Relaxed structures from a DFT study of HfNCl3 adsorbed on Hf/N-terminated HfN(100)

They can include metastable forms and reference structures, such as a clean host or a free molecule. Learned potentials proposed many of the starting structures, and made any amorphous part.

A slab (Cl3Hf41N41), relaxed in rev-vdW-DF2 with the first 40 atoms held:
85
Lattice="10.1277 0 0 0 10.1277 0 0 0 25" pbc="T T F"
N 0.01 0 6
Hf 5.074 0 6
N 3.048 1.013 6
Hf 8.112 1.013 6
Hf 1.023 2.026 6
N 6.087 2.026 6
Hf 4.061 3.038 6
N 9.125 3.038 6
N 2.035 4.051 6
Hf 7.099 4.051 6
Hf 0.01 5.064 6
N 5.074 5.064 6
Hf 3.048 6.077 6
N 8.112 6.077 6
N 1.023 7.089 6
Hf 6.087 7.089 6
N 4.061 8.102 6
Hf 9.125 8.102 6
Hf 2.035 9.115 6
N 7.099 9.115 6
Hf 0.01 0 8.265
N 5.074 0 8.265
Hf 3.048 1.013 8.265
N 8.112 1.013 8.265
N 1.023 2.026 8.265
Hf 6.087 2.026 8.265
N 4.061 3.038 8.265
Hf 9.125 3.038 8.265
Hf 2.035 4.051 8.265
N 7.099 4.051 8.265
N 0.01 5.064 8.265
Hf 5.074 5.064 8.265
N 3.048 6.077 8.265
Hf 8.112 6.077 8.265
Hf 1.023 7.089 8.265
N 6.087 7.089 8.265
Hf 4.061 8.102 8.265
N 9.125 8.102 8.265
N 2.035 9.115 8.265
Hf 7.099 9.115 8.265
Hf 8.094 0.997 10.521
Hf 1.022 2.025 10.505
Hf 4.075 3.054 10.521
Hf 7.086 4.088 10.521
Hf 10.121 5.08 10.519
Hf 3.088 6.101 10.522
Hf 9.09 8.092 10.52
Hf 2.055 9.099 10.506
Hf 5.073 10.082 10.523
N 3.052 1.013 10.564
N 6.085 2.022 10.566
N 9.117 3.038 10.556
N 2.035 4.062 10.562
N 5.073 5.067 10.558
N 8.105 6.082 10.57
N 1.023 7.09 10.565
Hf 6.08 7.094 10.648
N 4.063 8.1 10.588
N 7.094 9.116 10.559
N 0.012 10.122 10.565
Hf 0.013 0.011 12.697
Hf 3.038 1.044 12.699
Hf 6.088 2.028 12.699
Hf 9.126 3.028 12.698
Hf 2.017 4.05 12.697
Hf 1.004 7.083 12.7
N 5.061 0.03 12.766
N 8.12 1.043 12.809
N 1.018 2.024 12.842
N 4.046 3.012 12.807
N 7.108 4.037 12.789
N 0.041 5.049 12.812
Hf 5.052 4.992 12.813
Hf 8.188 6.034 12.826
N 3.017 6.065 12.766
N 9.138 8.114 12.787
N 1.998 9.135 12.796
Hf 7.142 9.176 12.815
N 6.095 7.083 12.965
Hf 3.964 8.15 13.067
N 4.249 8.008 15.006
Hf 5.943 7.161 15.096
Cl 5.026 4.829 15.424
Cl 8.356 5.959 15.406
Cl 7.255 9.298 15.423

A slab (Cl3Hf41N41), relaxed in rev-vdW-DF2 with the first 40 atoms held:
85
Lattice="10.1277 0 0 0 10.1277 0 0 0 25" pbc="T T F"
N 0.01 0 6
Hf 5.074 0 6
N 3.048 1.013 6
Hf 8.112 1.013 6
Hf 1.023 2.026 6
N 6.087 2.026 6
Hf 4.061 3.038 6
N 9.125 3.038 6
N 2.035 4.051 6
Hf 7.099 4.051 6
Hf 0.01 5.064 6
N 5.074 5.064 6
Hf 3.048 6.077 6
N 8.112 6.077 6
N 1.023 7.089 6
Hf 6.087 7.089 6
N 4.061 8.102 6
Hf 9.125 8.102 6
Hf 2.035 9.115 6
N 7.099 9.115 6
Hf 0.01 0 8.265
N 5.074 0 8.265
Hf 3.048 1.013 8.265
N 8.112 1.013 8.265
N 1.023 2.026 8.265
Hf 6.087 2.026 8.265
N 4.061 3.038 8.265
Hf 9.125 3.038 8.265
Hf 2.035 4.051 8.265
N 7.099 4.051 8.265
N 0.01 5.064 8.265
Hf 5.074 5.064 8.265
N 3.048 6.077 8.265
Hf 8.112 6.077 8.265
Hf 1.023 7.089 8.265
N 6.087 7.089 8.265
Hf 4.061 8.102 8.265
N 9.125 8.102 8.265
N 2.035 9.115 8.265
Hf 7.099 9.115 8.265
Hf 8.134 0.974 10.522
Hf 1.006 2 10.51
Hf 4.062 3.041 10.512
Hf 7.103 4.051 10.526
Hf 0.014 5.09 10.518
Hf 3.034 6.091 10.52
Hf 6.108 7.105 10.519
Hf 1.992 9.112 10.523
Hf 5.091 10.119 10.521
N 0.011 0.002 10.583
N 3.048 1.007 10.567
N 6.096 2.019 10.563
N 9.127 3.037 10.566
N 2.03 4.043 10.562
N 5.072 5.074 10.553
N 8.117 6.081 10.568
N 1.026 7.093 10.56
N 4.053 8.107 10.565
Hf 9.136 8.12 10.607
N 7.101 9.115 10.561
Hf 3.072 1.022 12.704
Hf 6.085 2.04 12.705
Hf 9.117 3.053 12.704
Hf 2.043 4.051 12.699
Hf 5.069 5.058 12.7
Hf 8.088 6.033 12.721
Hf 4.066 8.098 12.701
N 5.056 0.009 12.799
N 8.101 1.038 12.769
N 1.04 2.058 12.788
N 4.058 3.041 12.847
N 0.011 5.048 12.796
N 3.07 6.072 12.801
Hf 1.057 7.06 12.814
N 6.077 7.072 12.8
N 2.064 9.123 12.769
Hf 7.054 9.122 12.815
N 7.098 4.043 12.855
N 9.109 8.075 13.032
Hf 0.046 0.071 13.071
N 10.091 10.036 15.03
Cl 1.163 6.848 15.37
Hf 9.267 8.388 15.39
Cl 6.821 9.087 15.371
Cl 9.082 8.022 17.74
